Relaxed structures: P42/mnm TiO2(110) on F-43m CdS(110)

4 cells of TiO2(110) on 3 of CdS(110), with [001] along [001]; the film is strained by −0.9% and −4.2% in the plane and +0.5% along its normal. The learned potential PET-MAD placed the film on the substrate, for up to three pairs of terminations. DFT then relaxed up to 6 Å on each side of the interface, with the rest of the substrate held and the rest of the film rigid, and the same atoms of each slab alone.

The interface (33 Cd, 96 O, 33 S and 48 Ti atoms), relaxed in r2SCAN+rVV10:
210
Lattice="0 5.862 0 -12.4352 0 0 0 0 56" pbc="T T F"
S -10.355 1.59 7.046
S -6.21 1.59 7.046
S -2.065 1.59 7.046
Cd -12.429 0.443 7.694
Cd -8.283 0.443 7.694
Cd -4.138 0.443 7.694
Cd -10.358 2.965 9.143
Cd -6.213 2.965 9.143
Cd -2.067 2.965 9.143
S -12.43 4.418 9.312
S -8.285 4.418 9.312
S -4.14 4.418 9.312
S -10.359 1.511 11.283
S -6.214 1.511 11.283
S -2.069 1.511 11.283
Cd -12.432 0.048 11.377
Cd -8.287 0.048 11.377
Cd -4.142 0.048 11.377
Cd -10.363 2.931 13.387
Cd -6.218 2.931 13.387
Cd -2.072 2.931 13.387
S -8.29 4.396 13.387
S -4.145 4.396 13.387
S 0 4.396 13.387
Cd -8.29 0 15.46
Cd -4.145 0 15.46
Cd 0 0 15.46
S -10.363 1.466 15.46
S -6.218 1.466 15.46
S -2.072 1.466 15.46
Cd -10.363 2.931 17.532
Cd -6.218 2.931 17.532
Cd -2.072 2.931 17.532
S -8.29 4.396 17.532
S -4.145 4.396 17.532
S 0 4.396 17.532
Cd -8.29 0 19.605
Cd -4.145 0 19.605
Cd 0 0 19.605
S -10.363 1.466 19.605
S -6.218 1.466 19.605
S -2.072 1.466 19.605
Cd -10.363 2.931 21.678
Cd -6.218 2.931 21.678
Cd -2.072 2.931 21.678
S -8.29 4.396 21.678
S -4.145 4.396 21.678
S 0 4.396 21.678
Cd -4.139 0.131 23.603
S -6.294 1.431 23.696
S -1.986 1.433 23.697
Cd -12.346 5.816 23.785
Cd -8.372 5.817 23.784
S -10.359 1.544 23.873
S -4.138 4.232 25.442
Cd -6.311 2.958 25.738
Cd -1.965 2.96 25.742
S -12.354 4.429 25.942
S -8.354 4.43 25.94
Cd -10.353 2.841 26.124
Cd -4.144 0.227 26.987
S -2.248 1.535 27.749
Cd -8.161 0.308 27.785
Cd -0.104 0.309 27.788
S -6.026 1.549 27.757
S -10.348 1.493 28.322
O -7.315 5.357 29.984
O -0.908 5.361 29.99
O -7.39 2.401 30.072
O -0.936 2.405 30.064
O -5.31 0.942 31.147
Ti -7.245 0.961 31.149
O -5.311 3.844 31.11
Ti -7.253 3.893 31.093
O -2.957 3.885 31.114
Ti -1.013 3.893 31.093
O -2.957 0.901 31.151
Ti -1.02 0.973 31.15
O -11.525 3.825 31.221
O -9.177 3.912 31.229
O -9.163 0.859 31.306
O -11.539 0.951 31.303
Ti -10.27 2.38 31.468
Ti -4.097 2.392 31.486
Ti -4.168 5.322 31.513
Ti -10.427 5.319 31.572
O -7.218 2.397 32.611
O -1.091 2.4 32.609
O -7.178 5.31 32.597
O -1.034 5.31 32.6
O -10.323 2.393 33.306
O -4.122 2.391 33.288
O -4.139 5.312 33.306
O -10.369 5.306 33.357
Ti -7.243 2.387 34.465
Ti -1.031 2.387 34.463
Ti -7.228 5.315 34.455
Ti -1.014 5.315 34.458
O -12.222 0.928 34.564
O -8.472 0.911 34.566
O -5.995 0.925 34.581
O -2.264 0.912 34.581
O -12.224 3.842 34.575
O -5.996 3.845 34.589
O -8.47 3.859 34.576
O -2.264 3.859 34.59
Ti -10.346 0.923 34.689
Ti -4.129 0.918 34.693
Ti -10.346 3.839 34.686
Ti -4.129 3.846 34.69
O -10.347 2.383 35.884
O -4.13 2.383 35.884
O -10.347 5.314 35.884
O -4.13 5.314 35.884
O -7.237 2.383 36.569
O -1.019 2.383 36.569
O -7.237 5.314 36.569
O -1.019 5.314 36.569
O -11.564 0.914 37.858
O -9.128 0.92 37.852
Ti -7.236 0.918 37.856
O -5.347 0.914 37.858
O -2.91 0.92 37.852
Ti -1.019 0.918 37.856
Ti -10.345 2.382 37.856
Ti -4.128 2.382 37.856
O -11.564 3.845 37.858
Ti -7.236 3.849 37.856
O -5.347 3.845 37.858
Ti -1.019 3.849 37.856
O -9.128 3.851 37.852
O -2.91 3.851 37.852
Ti -10.345 5.313 37.856
Ti -4.128 5.313 37.856
O -7.239 2.383 39.143
O -1.021 2.383 39.143
O -7.239 5.314 39.143
O -1.021 5.314 39.143
O -10.346 2.383 39.828
O -4.128 2.383 39.828
O -10.346 5.314 39.828
O -4.128 5.314 39.828
O -12.237 0.92 41.111
Ti -10.345 0.918 41.115
O -8.456 0.914 41.117
O -6.019 0.92 41.111
Ti -4.128 0.918 41.115
O -2.238 0.914 41.117
Ti -7.237 2.382 41.115
Ti -1.019 2.382 41.115
Ti -10.345 3.849 41.115
O -8.456 3.845 41.117
Ti -4.128 3.849 41.115
O -2.238 3.845 41.117
O -12.237 3.851 41.111
O -6.019 3.851 41.111
Ti -7.237 5.313 41.115
Ti -1.019 5.313 41.115
O -10.347 2.383 42.402
O -4.13 2.383 42.402
O -10.347 5.314 42.402
O -4.13 5.314 42.402
O -7.237 2.383 43.087
O -1.019 2.383 43.087
O -7.237 5.314 43.087
O -1.019 5.314 43.087
Ti -7.231 0.92 44.257
Ti -1.014 0.92 44.257
Ti -7.231 3.851 44.257
Ti -1.014 3.851 44.257
O -11.587 0.914 44.422
O -9.103 0.914 44.423
O -5.369 0.914 44.422
O -2.885 0.914 44.423
O -11.587 3.845 44.422
O -9.103 3.845 44.423
O -5.369 3.845 44.422
O -2.885 3.845 44.423
Ti -10.341 2.381 44.564
Ti -4.124 2.381 44.564
Ti -10.341 5.312 44.564
Ti -4.124 5.312 44.564
O -7.236 2.383 45.638
O -1.019 2.383 45.638
O -7.236 5.314 45.638
O -1.019 5.314 45.638
O -10.35 2.379 46.405
O -4.132 2.379 46.405
O -10.35 5.31 46.405
O -4.132 5.31 46.405
Ti -7.237 2.384 47.416
Ti -1.02 2.384 47.416
Ti -7.237 5.315 47.416
Ti -1.02 5.315 47.416
O -12.28 0.918 47.795
O -8.414 0.917 47.781
O -6.062 0.918 47.795
O -2.196 0.917 47.781
O -12.28 3.849 47.795
O -8.414 3.848 47.781
O -6.062 3.849 47.795
O -2.196 3.848 47.781
Ti -10.347 0.931 47.924
Ti -4.13 0.931 47.924
Ti -10.347 3.862 47.924
Ti -4.13 3.862 47.924
O -10.341 2.389 48.996
O -4.124 2.389 48.996
O -10.341 5.32 48.996
O -4.124 5.32 48.996

The strained slab of P42/mnm TiO2(110) alone (96 O and 48 Ti atoms), relaxed in r2SCAN+rVV10:
144
Lattice="0 5.862 0 -12.4352 0 0 0 0 33.6" pbc="T T F"
O -7.266 2.359 7.296
O -1.049 2.359 7.296
O -7.211 5.29 7.297
O -0.994 5.29 7.297
Ti -7.233 0.894 8.368
Ti -1.015 0.894 8.368
Ti -7.233 3.824 8.368
Ti -1.016 3.824 8.368
O -11.512 0.927 8.474
O -9.17 0.86 8.492
O -5.295 0.927 8.474
O -2.952 0.859 8.493
O -11.513 3.791 8.474
O -5.295 3.791 8.474
O -9.169 3.859 8.492
O -2.952 3.859 8.493
Ti -10.281 2.359 8.852
Ti -4.063 2.359 8.852
Ti -10.407 5.29 8.852
Ti -4.189 5.29 8.852
O -7.258 2.36 9.89
O -1.041 2.36 9.89
O -7.198 5.29 9.891
O -0.98 5.29 9.89
O -10.336 2.36 10.637
O -4.12 2.36 10.637
O -10.365 5.29 10.637
O -4.148 5.291 10.637
Ti -7.243 2.358 11.736
Ti -1.025 2.358 11.736
Ti -7.23 5.289 11.736
Ti -1.013 5.289 11.736
O -12.216 0.902 11.881
O -8.478 0.887 11.873
O -5.998 0.902 11.88
O -2.261 0.887 11.873
O -12.216 3.818 11.882
O -8.478 3.833 11.873
O -5.998 3.818 11.881
O -2.26 3.833 11.874
Ti -10.347 0.892 12.021
Ti -4.129 0.892 12.021
Ti -10.347 3.824 12.019
Ti -4.129 3.823 12.018
O -10.347 2.36 13.199
O -4.129 2.36 13.199
O -10.347 5.291 13.199
O -4.129 5.291 13.199
O -7.236 2.36 13.884
O -1.018 2.36 13.884
O -7.236 5.291 13.884
O -1.018 5.291 13.884
O -11.564 0.891 15.173
O -9.127 0.897 15.168
Ti -7.236 0.894 15.171
O -5.346 0.891 15.173
O -2.909 0.897 15.168
Ti -1.018 0.894 15.171
Ti -10.345 2.359 15.171
Ti -4.127 2.359 15.171
O -11.564 3.822 15.173
O -9.127 3.828 15.168
Ti -7.236 3.825 15.171
O -5.346 3.822 15.173
O -2.909 3.828 15.168
Ti -1.018 3.825 15.171
Ti -10.345 5.29 15.171
Ti -4.127 5.29 15.171
O -7.238 2.36 16.458
O -1.02 2.36 16.458
O -7.238 5.291 16.458
O -1.02 5.291 16.458
O -10.345 2.36 17.143
O -4.127 2.36 17.143
O -10.345 5.291 17.143
O -4.127 5.291 17.143
O -12.236 0.897 18.427
Ti -10.344 0.894 18.43
O -8.455 0.891 18.432
O -6.018 0.897 18.427
Ti -4.127 0.894 18.43
O -2.237 0.891 18.432
Ti -7.236 2.359 18.43
Ti -1.018 2.359 18.43
O -12.236 3.828 18.427
Ti -10.344 3.825 18.43
O -8.455 3.822 18.432
O -6.018 3.828 18.427
Ti -4.127 3.825 18.43
O -2.237 3.822 18.432
Ti -7.236 5.29 18.43
Ti -1.018 5.29 18.43
O -10.347 2.36 19.717
O -4.129 2.36 19.717
O -10.347 5.291 19.717
O -4.129 5.291 19.717
O -7.236 2.36 20.402
O -1.018 2.36 20.402
O -7.236 5.291 20.402
O -1.018 5.291 20.402
Ti -7.231 0.896 21.572
Ti -1.013 0.896 21.572
Ti -7.231 3.827 21.572
Ti -1.013 3.827 21.572
O -11.586 0.891 21.738
O -9.102 0.89 21.738
O -5.368 0.891 21.738
O -2.885 0.89 21.738
O -11.586 3.822 21.738
O -9.102 3.821 21.738
O -5.368 3.822 21.738
O -2.885 3.821 21.738
Ti -10.341 2.357 21.879
Ti -4.123 2.357 21.879
Ti -10.341 5.288 21.879
Ti -4.123 5.288 21.879
O -7.236 2.36 22.953
O -1.018 2.36 22.953
O -7.236 5.291 22.953
O -1.018 5.291 22.953
O -10.349 2.356 23.721
O -4.132 2.356 23.721
O -10.349 5.287 23.721
O -4.132 5.287 23.721
Ti -7.236 2.36 24.731
Ti -1.019 2.36 24.731
Ti -7.236 5.292 24.731
Ti -1.019 5.292 24.731
O -12.279 0.895 25.111
O -8.413 0.893 25.096
O -6.061 0.895 25.111
O -2.196 0.893 25.096
O -12.279 3.826 25.111
O -8.413 3.824 25.096
O -6.061 3.826 25.111
O -2.196 3.824 25.096
Ti -10.347 0.908 25.239
Ti -4.129 0.908 25.239
Ti -10.347 3.839 25.239
Ti -4.129 3.839 25.239
O -10.341 2.366 26.311
O -4.123 2.366 26.311
O -10.341 5.297 26.311
O -4.123 5.297 26.311
